Relaxed structures from a DFT study of Al(C2H5)Br adsorbed on Al-terminated Al3Ta(110)

They can include metastable forms and reference structures, such as a clean host or a free molecule. Learned potentials proposed many of the starting structures, and made any amorphous part.

A slab (Al67BrC2H5Ta18), relaxed in rev-vdW-DF2 with the first 48 atoms held:
93
Lattice="10.8783 0 0 -2.7196 12.8247 0 0 0 25" pbc="T T F"
Al 1.36 2.138 6
Al 4.079 2.138 6
Al 6.799 2.138 6
Al 9.518 2.138 6
Al -1.36 6.412 6
Al 1.36 6.412 6
Al 4.079 6.412 6
Al 6.799 6.412 6
Al -1.36 10.687 6
Al 1.36 10.687 6
Al 4.079 10.687 6
Al 6.799 10.687 6
Al 0 0 7.36
Ta 2.72 0 7.36
Al 5.439 0 7.36
Ta 8.159 0 7.36
Ta 0 4.275 7.36
Al 2.72 4.275 7.36
Ta 5.439 4.275 7.36
Al 8.159 4.275 7.36
Al 0 8.55 7.36
Ta 2.72 8.55 7.36
Al 5.439 8.55 7.36
Ta 8.159 8.55 7.36
Al 1.36 2.138 8.72
Al 4.079 2.138 8.72
Al 6.799 2.138 8.72
Al 9.518 2.138 8.72
Al -1.36 6.412 8.72
Al 1.36 6.412 8.72
Al 4.079 6.412 8.72
Al 6.799 6.412 8.72
Al -1.36 10.687 8.72
Al 1.36 10.687 8.72
Al 4.079 10.687 8.72
Al 6.799 10.687 8.72
Ta 0 0 10.079
Al 2.72 0 10.079
Ta 5.439 0 10.079
Al 8.159 0 10.079
Al 0 4.275 10.079
Ta 2.72 4.275 10.079
Al 5.439 4.275 10.079
Ta 8.159 4.275 10.079
Ta 0 8.55 10.079
Al 2.72 8.55 10.079
Ta 5.439 8.55 10.079
Al 8.159 8.55 10.079
Al 1.356 2.136 11.411
Al 4.083 2.143 11.403
Al 6.798 2.135 11.422
Al 9.515 2.135 11.399
Al 1.357 6.414 11.412
Al 4.079 6.415 11.39
Al 6.797 6.41 11.417
Al 9.517 6.412 11.418
Al -1.36 10.683 11.411
Al 1.358 10.684 11.413
Al 4.078 10.691 11.415
Al 6.802 10.688 11.414
Ta 8.168 0.011 12.783
Ta -0.005 4.273 12.783
Ta 5.429 4.266 12.821
Ta 2.713 8.555 12.783
Ta 8.158 8.553 12.789
Ta -0.002 12.813 12.781
Al 5.45 0.004 13.024
Al 2.697 4.282 12.97
Al 8.159 4.251 12.989
Al -0.005 8.55 13.009
Al 5.44 8.569 13.015
Al -2.713 12.813 12.998
Al 4.029 2.078 14.016
Al 9.55 2.119 14.021
Al 1.341 6.417 14.05
Al 4.047 6.465 14.002
Al 1.352 2.135 14.057
Al 6.847 2.099 14.14
Al 6.817 6.439 14.054
Al 9.515 6.406 14.062
Al -1.363 10.684 14.052
Al 1.362 10.688 14.053
Al 4.081 10.697 14.059
Al 6.793 10.697 14.055
Al 5.195 4.19 15.505
Br 6.879 2.701 16.661
H 3.132 5.104 16.736
C 4.154 4.84 17.065
H 4.893 6.911 17.13
H 4.043 3.988 17.759
C 4.806 6.03 17.788
H 5.821 5.787 18.139
H 4.224 6.343 18.67

A slab (Al67BrC2H5Ta18), relaxed in rev-vdW-DF2 with the first 48 atoms held:
93
Lattice="10.8783 0 0 -2.7196 12.8247 0 0 0 25" pbc="T T F"
Al 1.36 2.138 6
Al 4.079 2.138 6
Al 6.799 2.138 6
Al 9.518 2.138 6
Al -1.36 6.412 6
Al 1.36 6.412 6
Al 4.079 6.412 6
Al 6.799 6.412 6
Al -1.36 10.687 6
Al 1.36 10.687 6
Al 4.079 10.687 6
Al 6.799 10.687 6
Al 0 0 7.36
Ta 2.72 0 7.36
Al 5.439 0 7.36
Ta 8.159 0 7.36
Ta 0 4.275 7.36
Al 2.72 4.275 7.36
Ta 5.439 4.275 7.36
Al 8.159 4.275 7.36
Al 0 8.55 7.36
Ta 2.72 8.55 7.36
Al 5.439 8.55 7.36
Ta 8.159 8.55 7.36
Al 1.36 2.138 8.72
Al 4.079 2.138 8.72
Al 6.799 2.138 8.72
Al 9.518 2.138 8.72
Al -1.36 6.412 8.72
Al 1.36 6.412 8.72
Al 4.079 6.412 8.72
Al 6.799 6.412 8.72
Al -1.36 10.687 8.72
Al 1.36 10.687 8.72
Al 4.079 10.687 8.72
Al 6.799 10.687 8.72
Ta 0 0 10.079
Al 2.72 0 10.079
Ta 5.439 0 10.079
Al 8.159 0 10.079
Al 0 4.275 10.079
Ta 2.72 4.275 10.079
Al 5.439 4.275 10.079
Ta 8.159 4.275 10.079
Ta 0 8.55 10.079
Al 2.72 8.55 10.079
Ta 5.439 8.55 10.079
Al 8.159 8.55 10.079
Al 1.358 2.138 11.41
Al 4.081 2.139 11.417
Al 6.799 2.138 11.415
Al 9.519 2.138 11.411
Al 1.361 6.409 11.39
Al 4.079 6.418 11.423
Al 6.796 6.412 11.417
Al 9.514 6.409 11.414
Al -1.362 10.689 11.411
Al 1.361 10.683 11.397
Al 4.078 10.691 11.421
Al 6.797 10.69 11.399
Ta 2.719 0.003 12.781
Ta -0.006 4.266 12.783
Ta 5.439 4.273 12.787
Ta 2.708 8.563 12.826
Ta 8.152 8.55 12.783
Ta 5.449 12.82 12.781
Al 0.007 0.011 12.995
Al 2.721 4.256 13.013
Al 8.152 4.27 13.013
Al -0.025 8.54 12.978
Al 5.441 8.574 12.988
Al 2.728 12.82 13.021
Al 9.512 2.127 14.049
Al 1.322 6.355 14.003
Al 1.312 10.729 14.008
Al 6.828 10.707 14.022
Al 1.359 2.137 14.053
Al 4.082 2.134 14.058
Al 6.8 2.127 14.058
Al 4.097 6.378 14.066
Al 6.798 6.418 14.062
Al 9.499 6.406 14.054
Al -1.37 10.69 14.052
Al 4.128 10.734 14.133
Al 2.577 8.558 15.508
H -0.391 8.776 16.621
Br 4.075 10.236 16.666
H 1.219 6.828 16.873
C 1.556 7.863 17.066
C 0.347 8.738 17.44
H 0.647 9.775 17.659
H 2.26 7.794 17.915
H -0.177 8.355 18.331

A slab (Al67BrC2H5Ta18), relaxed in rev-vdW-DF2 with the first 48 atoms held:
93
Lattice="10.8783 0 0 -2.7196 12.8247 0 0 0 25" pbc="T T F"
Al 1.36 2.138 6
Al 4.079 2.138 6
Al 6.799 2.138 6
Al 9.518 2.138 6
Al -1.36 6.412 6
Al 1.36 6.412 6
Al 4.079 6.412 6
Al 6.799 6.412 6
Al -1.36 10.687 6
Al 1.36 10.687 6
Al 4.079 10.687 6
Al 6.799 10.687 6
Al 0 0 7.36
Ta 2.72 0 7.36
Al 5.439 0 7.36
Ta 8.159 0 7.36
Ta 0 4.275 7.36
Al 2.72 4.275 7.36
Ta 5.439 4.275 7.36
Al 8.159 4.275 7.36
Al 0 8.55 7.36
Ta 2.72 8.55 7.36
Al 5.439 8.55 7.36
Ta 8.159 8.55 7.36
Al 1.36 2.138 8.72
Al 4.079 2.138 8.72
Al 6.799 2.138 8.72
Al 9.518 2.138 8.72
Al -1.36 6.412 8.72
Al 1.36 6.412 8.72
Al 4.079 6.412 8.72
Al 6.799 6.412 8.72
Al -1.36 10.687 8.72
Al 1.36 10.687 8.72
Al 4.079 10.687 8.72
Al 6.799 10.687 8.72
Ta 0 0 10.079
Al 2.72 0 10.079
Ta 5.439 0 10.079
Al 8.159 0 10.079
Al 0 4.275 10.079
Ta 2.72 4.275 10.079
Al 5.439 4.275 10.079
Ta 8.159 4.275 10.079
Ta 0 8.55 10.079
Al 2.72 8.55 10.079
Ta 5.439 8.55 10.079
Al 8.159 8.55 10.079
Al 1.359 2.141 11.389
Al 4.077 2.133 11.423
Al 6.798 2.137 11.417
Al 9.515 2.14 11.415
Al 1.358 6.415 11.415
Al 4.083 6.413 11.413
Al 6.799 6.408 11.411
Al 9.517 6.41 11.413
Al -1.358 10.692 11.397
Al 1.359 10.684 11.42
Al 4.076 10.684 11.4
Al 6.795 10.685 11.41
Ta -0.006 4.282 12.783
Ta 5.439 4.279 12.787
Ta 8.158 8.542 12.784
Ta 2.73 8.559 12.78
Ta -0.012 12.813 12.828
Ta 5.434 12.823 12.783
Al 10.853 0.009 12.978
Al 2.72 4.297 13.015
Al 8.154 4.276 13.01
Al 5.445 8.538 12.995
Al 0.01 8.555 13.022
Al 2.721 12.801 12.989
Al 1.324 2.194 14.002
Al -1.407 10.643 14.006
Al 4.109 10.668 14.022
Al 6.796 2.132 14.062
Al 9.499 2.144 14.054
Al 4.098 2.174 14.063
Al -1.357 6.415 14.053
Al 1.363 6.425 14.058
Al 4.075 6.423 14.054
Al 6.795 6.41 14.052
Al 1.407 10.642 14.133
Al 6.79 10.683 14.051
Al -0.141 12.816 15.509
H 7.766 12.614 16.6
Br 1.351 11.134 16.666
H 1.23 1.725 16.879
C 1.556 0.685 17.067
C -2.382 12.642 17.426
H -2.091 11.602 17.642
H 2.255 0.742 17.921
H 10.687 0.2 18.314

A slab (Al67BrC2H5Ta18), relaxed in rev-vdW-DF2 with the first 48 atoms held:
93
Lattice="10.8783 0 0 -2.7196 12.8247 0 0 0 25" pbc="T T F"
Al 1.36 2.138 6
Al 4.079 2.138 6
Al 6.799 2.138 6
Al 9.518 2.138 6
Al -1.36 6.412 6
Al 1.36 6.412 6
Al 4.079 6.412 6
Al 6.799 6.412 6
Al -1.36 10.687 6
Al 1.36 10.687 6
Al 4.079 10.687 6
Al 6.799 10.687 6
Al 0 0 7.36
Ta 2.72 0 7.36
Al 5.439 0 7.36
Ta 8.159 0 7.36
Ta 0 4.275 7.36
Al 2.72 4.275 7.36
Ta 5.439 4.275 7.36
Al 8.159 4.275 7.36
Al 0 8.55 7.36
Ta 2.72 8.55 7.36
Al 5.439 8.55 7.36
Ta 8.159 8.55 7.36
Al 1.36 2.138 8.72
Al 4.079 2.138 8.72
Al 6.799 2.138 8.72
Al 9.518 2.138 8.72
Al -1.36 6.412 8.72
Al 1.36 6.412 8.72
Al 4.079 6.412 8.72
Al 6.799 6.412 8.72
Al -1.36 10.687 8.72
Al 1.36 10.687 8.72
Al 4.079 10.687 8.72
Al 6.799 10.687 8.72
Ta 0 0 10.079
Al 2.72 0 10.079
Ta 5.439 0 10.079
Al 8.159 0 10.079
Al 0 4.275 10.079
Ta 2.72 4.275 10.079
Al 5.439 4.275 10.079
Ta 8.159 4.275 10.079
Ta 0 8.55 10.079
Al 2.72 8.55 10.079
Ta 5.439 8.55 10.079
Al 8.159 8.55 10.079
Al 1.359 2.138 11.41
Al 4.081 2.139 11.417
Al 6.799 2.138 11.415
Al 9.519 2.138 11.411
Al 1.361 6.409 11.39
Al 4.079 6.418 11.423
Al 6.796 6.412 11.417
Al 9.514 6.409 11.414
Al -1.362 10.689 11.411
Al 1.361 10.683 11.397
Al 4.078 10.691 11.42
Al 6.797 10.69 11.399
Ta 2.719 0.003 12.781
Ta -0.006 4.266 12.783
Ta 5.439 4.273 12.787
Ta 2.709 8.563 12.826
Ta 8.153 8.55 12.783
Ta 5.449 12.82 12.781
Al 0.008 0.011 12.995
Al 2.722 4.256 13.013
Al 8.153 4.27 13.013
Al -0.025 8.54 12.978
Al 5.441 8.574 12.988
Al 2.728 12.82 13.021
Al 9.512 2.127 14.049
Al 1.323 6.355 14.003
Al 1.313 10.729 14.008
Al 6.828 10.707 14.022
Al 1.359 2.137 14.053
Al 4.083 2.134 14.058
Al 6.8 2.127 14.058
Al 4.097 6.378 14.065
Al 6.799 6.419 14.062
Al 9.5 6.406 14.054
Al -1.369 10.69 14.052
Al 4.128 10.735 14.132
Al 2.579 8.558 15.509
H -0.402 8.733 16.589
Br 4.074 10.238 16.666
H 1.241 6.817 16.882
C 1.556 7.861 17.065
C 0.327 8.717 17.417
H 0.607 9.762 17.628
H 2.252 7.815 17.922
H -0.199 8.334 18.306

A slab (Al67BrC2H5Ta18), relaxed in rev-vdW-DF2 with the first 48 atoms held:
93
Lattice="10.8783 0 0 -2.7196 12.8247 0 0 0 25" pbc="T T F"
Al 1.36 2.138 6
Al 4.079 2.138 6
Al 6.799 2.138 6
Al 9.518 2.138 6
Al -1.36 6.412 6
Al 1.36 6.412 6
Al 4.079 6.412 6
Al 6.799 6.412 6
Al -1.36 10.687 6
Al 1.36 10.687 6
Al 4.079 10.687 6
Al 6.799 10.687 6
Al 0 0 7.36
Ta 2.72 0 7.36
Al 5.439 0 7.36
Ta 8.159 0 7.36
Ta 0 4.275 7.36
Al 2.72 4.275 7.36
Ta 5.439 4.275 7.36
Al 8.159 4.275 7.36
Al 0 8.55 7.36
Ta 2.72 8.55 7.36
Al 5.439 8.55 7.36
Ta 8.159 8.55 7.36
Al 1.36 2.138 8.72
Al 4.079 2.138 8.72
Al 6.799 2.138 8.72
Al 9.518 2.138 8.72
Al -1.36 6.412 8.72
Al 1.36 6.412 8.72
Al 4.079 6.412 8.72
Al 6.799 6.412 8.72
Al -1.36 10.687 8.72
Al 1.36 10.687 8.72
Al 4.079 10.687 8.72
Al 6.799 10.687 8.72
Ta 0 0 10.079
Al 2.72 0 10.079
Ta 5.439 0 10.079
Al 8.159 0 10.079
Al 0 4.275 10.079
Ta 2.72 4.275 10.079
Al 5.439 4.275 10.079
Ta 8.159 4.275 10.079
Ta 0 8.55 10.079
Al 2.72 8.55 10.079
Ta 5.439 8.55 10.079
Al 8.159 8.55 10.079
Al 1.359 2.136 11.423
Al 4.076 2.135 11.396
Al 6.795 2.136 11.411
Al 9.522 2.143 11.404
Al -1.36 6.414 11.394
Al 1.357 6.409 11.422
Al 4.078 6.413 11.419
Al 6.795 6.415 11.405
Al -1.362 10.691 11.414
Al 1.363 10.688 11.413
Al 4.079 10.683 11.411
Al 6.797 10.684 11.412
Ta 2.729 0.012 12.78
Ta -0.014 4.263 12.83
Ta 5.433 4.274 12.78
Ta 2.719 8.553 12.789
Ta 8.152 8.553 12.781
Ta 5.438 12.812 12.782
Al 0.01 0.002 13.024
Al 2.718 4.253 12.986
Al 8.134 4.281 12.975
Al 0.001 8.57 13.014
Al 5.433 8.552 13.008
Al 2.727 12.813 12.996
Al 4.114 2.119 14.016
Al 9.468 2.079 14.017
Al 6.777 6.419 14.037
Al 9.492 6.47 14.009
Al 1.409 2.095 14.14
Al 6.792 2.135 14.056
Al 1.378 6.444 14.066
Al 4.076 6.405 14.064
Al -1.357 10.698 14.057
Al 1.353 10.699 14.053
Al 4.075 10.684 14.052
Al 6.802 10.687 14.052
Al -0.21 4.191 15.524
H 7.594 4.675 16.526
Br 1.564 2.709 16.626
H 8.358 6.246 16.852
C 9.672 4.524 17.213
C 8.298 5.2 17.194
H 9.59 3.52 17.668
H -0.511 5.078 17.872
H 7.839 5.218 18.197
